Relaxed structures from a DFT study of Al(CH3)Cl adsorbed on Al/Ir-terminated IrAl(110)

They can include metastable forms and reference structures, such as a clean host or a free molecule. Learned potentials proposed many of the starting structures, and made any amorphous part.

A slab (Al33CClH3Ir32), relaxed in rev-vdW-DF2 with the first 32 atoms held:
70
Lattice="10.4141 0 0 -3.4714 9.8185 0 0 0 25" pbc="T T F"
Ir 0.868 1.227 6
Al 3.471 1.227 6
Ir 6.075 1.227 6
Al 8.678 1.227 6
Al 0 3.682 6
Ir 2.603 3.682 6
Al 5.207 3.682 6
Ir 7.81 3.682 6
Ir -0.868 6.136 6
Al 1.736 6.136 6
Ir 4.339 6.136 6
Al 6.943 6.136 6
Al -1.736 8.591 6
Ir 0.868 8.591 6
Al 3.471 8.591 6
Ir 6.075 8.591 6
Al 0 0 8.126
Ir 2.603 0 8.126
Al 5.207 0 8.126
Ir 7.81 0 8.126
Ir -0.868 2.455 8.126
Al 1.736 2.455 8.126
Ir 4.339 2.455 8.126
Al 6.943 2.455 8.126
Al -1.736 4.909 8.126
Ir 0.868 4.909 8.126
Al 3.471 4.909 8.126
Ir 6.075 4.909 8.126
Ir -2.603 7.364 8.126
Al 0 7.364 8.126
Ir 2.603 7.364 8.126
Al 5.207 7.364 8.126
Ir 0.874 1.224 10.194
Ir 6.067 1.237 10.212
Ir 2.611 3.673 10.198
Ir 7.799 3.686 10.212
Ir -0.872 6.14 10.199
Ir 4.35 6.132 10.198
Ir 0.863 8.594 10.199
Ir 6.079 8.587 10.194
Al 3.471 1.223 10.27
Al 8.675 1.229 10.276
Al 0 3.686 10.256
Al 5.214 3.677 10.315
Al 1.732 6.139 10.271
Al 6.947 6.139 10.27
Al -1.736 8.591 10.28
Al 3.467 8.59 10.256
Ir 2.61 0.014 12.279
Ir -0.835 2.47 12.258
Ir 0.846 4.906 12.269
Ir 2.599 7.386 12.268
Ir 7.799 7.353 12.279
Ir 4.336 9.782 12.258
Ir 4.345 2.461 12.353
Al 3.425 4.942 12.427
Ir 6.07 4.902 12.352
Al 5.207 0.021 12.541
Al 10.412 0.002 12.487
Al 8.658 4.902 12.541
Al -0.001 7.364 12.512
Al 1.763 2.473 12.554
Al 5.199 7.332 12.554
Al 7.017 2.402 12.678
Al 5.197 3.69 14.438
Cl 6.963 2.439 15.164
H 3.362 4.983 15.707
C 4.231 4.373 15.998
H 3.87 3.54 16.621
H 4.895 4.998 16.615

A slab (Al33CClH3Ir32), relaxed in rev-vdW-DF2 with the first 32 atoms held:
70
Lattice="10.4141 0 0 -3.4714 9.8185 0 0 0 25" pbc="T T F"
Ir 0.868 1.227 6
Al 3.471 1.227 6
Ir 6.075 1.227 6
Al 8.678 1.227 6
Al 0 3.682 6
Ir 2.603 3.682 6
Al 5.207 3.682 6
Ir 7.81 3.682 6
Ir -0.868 6.136 6
Al 1.736 6.136 6
Ir 4.339 6.136 6
Al 6.943 6.136 6
Al -1.736 8.591 6
Ir 0.868 8.591 6
Al 3.471 8.591 6
Ir 6.075 8.591 6
Al 0 0 8.126
Ir 2.603 0 8.126
Al 5.207 0 8.126
Ir 7.81 0 8.126
Ir -0.868 2.455 8.126
Al 1.736 2.455 8.126
Ir 4.339 2.455 8.126
Al 6.943 2.455 8.126
Al -1.736 4.909 8.126
Ir 0.868 4.909 8.126
Al 3.471 4.909 8.126
Ir 6.075 4.909 8.126
Ir -2.603 7.364 8.126
Al 0 7.364 8.126
Ir 2.603 7.364 8.126
Al 5.207 7.364 8.126
Ir 0.872 1.226 10.193
Ir 6.076 1.225 10.2
Ir 2.602 3.682 10.2
Ir 7.784 3.694 10.206
Ir 4.36 6.115 10.206
Ir -0.889 6.154 10.216
Ir 0.866 8.594 10.193
Ir 6.099 8.577 10.216
Al 3.474 1.231 10.263
Al 8.678 1.23 10.266
Al -0.002 3.682 10.277
Al 5.194 3.663 10.283
Al 1.738 6.137 10.266
Al 6.948 6.144 10.294
Al -1.727 8.604 10.301
Al 3.472 8.589 10.277
Ir 2.634 0.043 12.282
Ir 7.825 0.011 12.277
Ir 4.323 2.432 12.285
Ir 9.543 2.438 12.273
Ir 0.874 4.926 12.277
Ir 2.59 7.356 12.273
Al -1.71 4.856 12.443
Ir 6.086 4.925 12.369
Ir -2.599 7.37 12.365
Al 5.149 7.37 12.444
Al 0.019 0.03 12.487
Al 1.723 2.476 12.54
Al 6.936 2.456 12.515
Al 3.475 4.904 12.515
Al 0.022 7.392 12.487
Al 1.761 9.813 12.54
Al 6.384 5.343 14.69
Cl 7.689 7.191 14.953
H 5.273 3.767 16.365
C 5.907 4.662 16.453
H 6.808 4.396 17.028
H 5.359 5.422 17.032

A slab (Al33CClH3Ir32), relaxed in rev-vdW-DF2 with the first 32 atoms held:
70
Lattice="10.4141 0 0 -3.4714 9.8185 0 0 0 25" pbc="T T F"
Ir 0.868 1.227 6
Al 3.471 1.227 6
Ir 6.075 1.227 6
Al 8.678 1.227 6
Al 0 3.682 6
Ir 2.603 3.682 6
Al 5.207 3.682 6
Ir 7.81 3.682 6
Ir -0.868 6.136 6
Al 1.736 6.136 6
Ir 4.339 6.136 6
Al 6.943 6.136 6
Al -1.736 8.591 6
Ir 0.868 8.591 6
Al 3.471 8.591 6
Ir 6.075 8.591 6
Al 0 0 8.126
Ir 2.603 0 8.126
Al 5.207 0 8.126
Ir 7.81 0 8.126
Ir -0.868 2.455 8.126
Al 1.736 2.455 8.126
Ir 4.339 2.455 8.126
Al 6.943 2.455 8.126
Al -1.736 4.909 8.126
Ir 0.868 4.909 8.126
Al 3.471 4.909 8.126
Ir 6.075 4.909 8.126
Ir -2.603 7.364 8.126
Al 0 7.364 8.126
Ir 2.603 7.364 8.126
Al 5.207 7.364 8.126
Ir 0.847 1.248 10.206
Ir 6.096 1.21 10.216
Ir 2.605 3.682 10.2
Ir 7.837 3.67 10.206
Ir -0.869 6.138 10.2
Ir 4.335 6.138 10.193
Ir 0.87 8.588 10.193
Ir 6.051 8.605 10.216
Al 3.469 1.227 10.266
Al 8.672 1.219 10.294
Al 0.013 3.701 10.283
Al 5.209 3.682 10.278
Al 1.733 6.133 10.263
Al 6.943 6.134 10.266
Al -1.737 8.593 10.277
Al 3.462 8.579 10.301
Ir 2.617 0.009 12.273
Ir 4.333 2.438 12.277
Ir 0.884 4.933 12.285
Ir 6.078 4.926 12.273
Ir 2.572 7.321 12.283
Ir 7.796 7.353 12.277
Ir 9.534 2.439 12.368
Al 6.917 2.508 12.444
Al -3.414 9.812 12.444
Ir 4.334 9.812 12.365
Al 1.732 2.461 12.515
Al -1.73 4.908 12.515
Al 3.484 4.888 12.54
Al 5.188 7.334 12.487
Al -0.025 7.369 12.54
Al 1.713 9.791 12.487
Al 9.238 2.02 14.69
Cl 7.931 0.173 14.953
H -0.08 3.609 16.362
C -0.694 2.701 16.452
H -0.124 1.949 17.019
H 8.82 2.944 17.038

A slab (Al33CClH3Ir32), relaxed in rev-vdW-DF2 with the first 32 atoms held:
70
Lattice="10.4141 0 0 -3.4714 9.8185 0 0 0 25" pbc="T T F"
Ir 0.868 1.227 6
Al 3.471 1.227 6
Ir 6.075 1.227 6
Al 8.678 1.227 6
Al 0 3.682 6
Ir 2.603 3.682 6
Al 5.207 3.682 6
Ir 7.81 3.682 6
Ir -0.868 6.136 6
Al 1.736 6.136 6
Ir 4.339 6.136 6
Al 6.943 6.136 6
Al -1.736 8.591 6
Ir 0.868 8.591 6
Al 3.471 8.591 6
Ir 6.075 8.591 6
Al 0 0 8.126
Ir 2.603 0 8.126
Al 5.207 0 8.126
Ir 7.81 0 8.126
Ir -0.868 2.455 8.126
Al 1.736 2.455 8.126
Ir 4.339 2.455 8.126
Al 6.943 2.455 8.126
Al -1.736 4.909 8.126
Ir 0.868 4.909 8.126
Al 3.471 4.909 8.126
Ir 6.075 4.909 8.126
Ir -2.603 7.364 8.126
Al 0 7.364 8.126
Ir 2.603 7.364 8.126
Al 5.207 7.364 8.126
Ir 0.873 1.223 10.196
Ir 6.074 1.231 10.197
Ir 2.612 3.675 10.189
Ir 7.765 3.709 10.239
Ir 4.374 6.109 10.225
Ir -0.885 6.154 10.21
Ir 0.871 8.589 10.199
Ir 6.098 8.577 10.204
Al 3.472 1.219 10.262
Al 8.68 1.223 10.261
Al 0.003 3.677 10.271
Al 5.206 3.67 10.307
Al 1.733 6.137 10.258
Al 6.937 6.129 10.324
Al -1.721 8.608 10.27
Al 3.471 8.592 10.274
Ir 2.624 0.002 12.282
Ir 7.82 0.015 12.272
Ir 4.32 2.406 12.282
Ir 9.558 2.41 12.269
Ir 0.9 4.91 12.267
Ir 2.607 7.337 12.27
Al -1.642 4.848 12.4
Al 3.463 4.884 12.421
Al 5.181 7.422 12.419
Ir 7.807 7.362 12.359
Al 1.724 2.447 12.536
Al 6.947 2.412 12.518
Ir 6.108 4.853 12.537
Al 0.004 7.356 12.549
Al -3.458 9.802 12.55
Al 1.757 9.786 12.537
Al 7.277 6.198 14.36
H 4.282 4.776 14.686
C 5.369 4.951 14.66
H 5.819 4.156 15.269
H 5.411 5.892 15.269
Cl 8.072 5.982 16.306

A slab (Al33CClH3Ir32), relaxed in rev-vdW-DF2 with the first 32 atoms held:
70
Lattice="10.4141 0 0 -3.4714 9.8185 0 0 0 25" pbc="T T F"
Ir 0.868 1.227 6
Al 3.471 1.227 6
Ir 6.075 1.227 6
Al 8.678 1.227 6
Al 0 3.682 6
Ir 2.603 3.682 6
Al 5.207 3.682 6
Ir 7.81 3.682 6
Ir -0.868 6.136 6
Al 1.736 6.136 6
Ir 4.339 6.136 6
Al 6.943 6.136 6
Al -1.736 8.591 6
Ir 0.868 8.591 6
Al 3.471 8.591 6
Ir 6.075 8.591 6
Al 0 0 8.126
Ir 2.603 0 8.126
Al 5.207 0 8.126
Ir 7.81 0 8.126
Ir -0.868 2.455 8.126
Al 1.736 2.455 8.126
Ir 4.339 2.455 8.126
Al 6.943 2.455 8.126
Al -1.736 4.909 8.126
Ir 0.868 4.909 8.126
Al 3.471 4.909 8.126
Ir 6.075 4.909 8.126
Ir -2.603 7.364 8.126
Al 0 7.364 8.126
Ir 2.603 7.364 8.126
Al 5.207 7.364 8.126
Ir 0.867 1.229 10.2
Ir 6.071 1.228 10.193
Ir 2.606 3.679 10.193
Ir 7.787 3.696 10.216
Ir 4.36 6.119 10.216
Ir -0.888 6.157 10.206
Ir 0.87 8.591 10.2
Ir 6.101 8.579 10.206
Al 3.469 1.224 10.263
Al 8.678 1.225 10.266
Al -0.001 3.684 10.277
Al 5.198 3.67 10.301
Al 1.733 6.136 10.266
Al 6.937 6.128 10.294
Al -1.722 8.61 10.283
Al 3.473 8.591 10.277
Ir 2.62 0.023 12.285
Ir 7.814 0.016 12.273
Ir 4.308 2.411 12.283
Ir 9.532 2.443 12.277
Ir 0.882 4.918 12.273
Ir 2.598 7.347 12.277
Al -1.678 4.903 12.444
Ir 6.07 4.903 12.365
Ir 7.799 7.348 12.368
Al 5.181 7.417 12.443
Al 6.924 2.425 12.487
Al 1.711 2.46 12.54
Al 3.449 4.881 12.487
Al -0.003 7.37 12.515
Al -3.465 9.817 12.515
Al 1.749 9.797 12.54
Al 7.5 6.931 14.69
Cl 6.195 5.083 14.953
H -1.772 8.485 16.366
C -2.441 7.616 16.453
H 7.072 7.925 17.005
H -1.935 6.843 17.053
